Relaxed structures: Pm-3m FeCo(110) on I4/mmm Gd2BiO2(101)

5 cells of FeCo(110) on 2 of Gd2BiO2(101), with [1-10] along [010]; the film is strained by −0.6% and −2.9% in the plane and +1.9% along its normal. The learned potential PET-MAD placed the film on the substrate, for up to three pairs of terminations. DFT then relaxed up to 6 Å on each side of the interface, with the rest of the substrate held and the rest of the film rigid, and the same atoms of each slab alone.

The strained slab of Pm-3m FeCo(110) alone (30 Co and 30 Fe atoms), relaxed in r2SCAN+rVV10:
60
Lattice="3.8821 0 0 0 14.058 0 0 0 24" pbc="T T F"
Fe 1.857 2.782 6.945
Fe 1.857 5.593 6.945
Fe 1.857 8.405 6.945
Fe 1.857 11.216 6.945
Fe 1.857 14.028 6.945
Co 3.798 1.376 7.082
Co 3.798 4.188 7.082
Co 3.798 6.999 7.082
Co 3.798 9.811 7.082
Co 3.798 12.622 7.082
Co 1.857 1.376 9.001
Fe 3.798 2.782 8.98
Co 1.857 4.188 9.001
Fe 3.798 5.593 8.98
Co 1.857 6.999 9.001
Fe 3.798 8.405 8.98
Co 1.857 9.811 9.001
Fe 3.798 11.216 8.98
Co 1.857 12.622 9.001
Fe 3.798 14.028 8.98
Co 3.798 1.376 11.015
Fe 1.857 2.782 11.006
Co 3.798 4.188 11.015
Fe 1.857 5.593 11.006
Co 3.798 6.999 11.015
Fe 1.857 8.405 11.006
Co 3.798 9.811 11.015
Fe 1.857 11.216 11.006
Co 3.798 12.622 11.015
Fe 1.857 14.028 11.006
Co 1.857 1.376 13.019
Fe 3.798 2.782 13.019
Co 1.857 4.188 13.019
Fe 3.798 5.593 13.019
Co 1.857 6.999 13.019
Fe 3.798 8.405 13.019
Co 1.857 9.811 13.019
Fe 3.798 11.216 13.019
Co 1.857 12.622 13.019
Fe 3.798 14.028 13.019
Co 3.798 1.376 15.057
Fe 1.857 2.782 15.057
Co 3.798 4.188 15.057
Fe 1.857 5.593 15.057
Co 3.798 6.999 15.057
Fe 1.857 8.405 15.057
Co 3.798 9.811 15.057
Fe 1.857 11.216 15.057
Co 3.798 12.622 15.057
Fe 1.857 14.028 15.057
Co 1.857 1.376 17.096
Fe 3.798 2.782 17.096
Co 1.857 4.188 17.096
Fe 3.798 5.593 17.096
Co 1.857 6.999 17.096
Fe 3.798 8.405 17.096
Co 1.857 9.811 17.096
Fe 3.798 11.216 17.096
Co 1.857 12.622 17.096
Fe 3.798 14.028 17.096
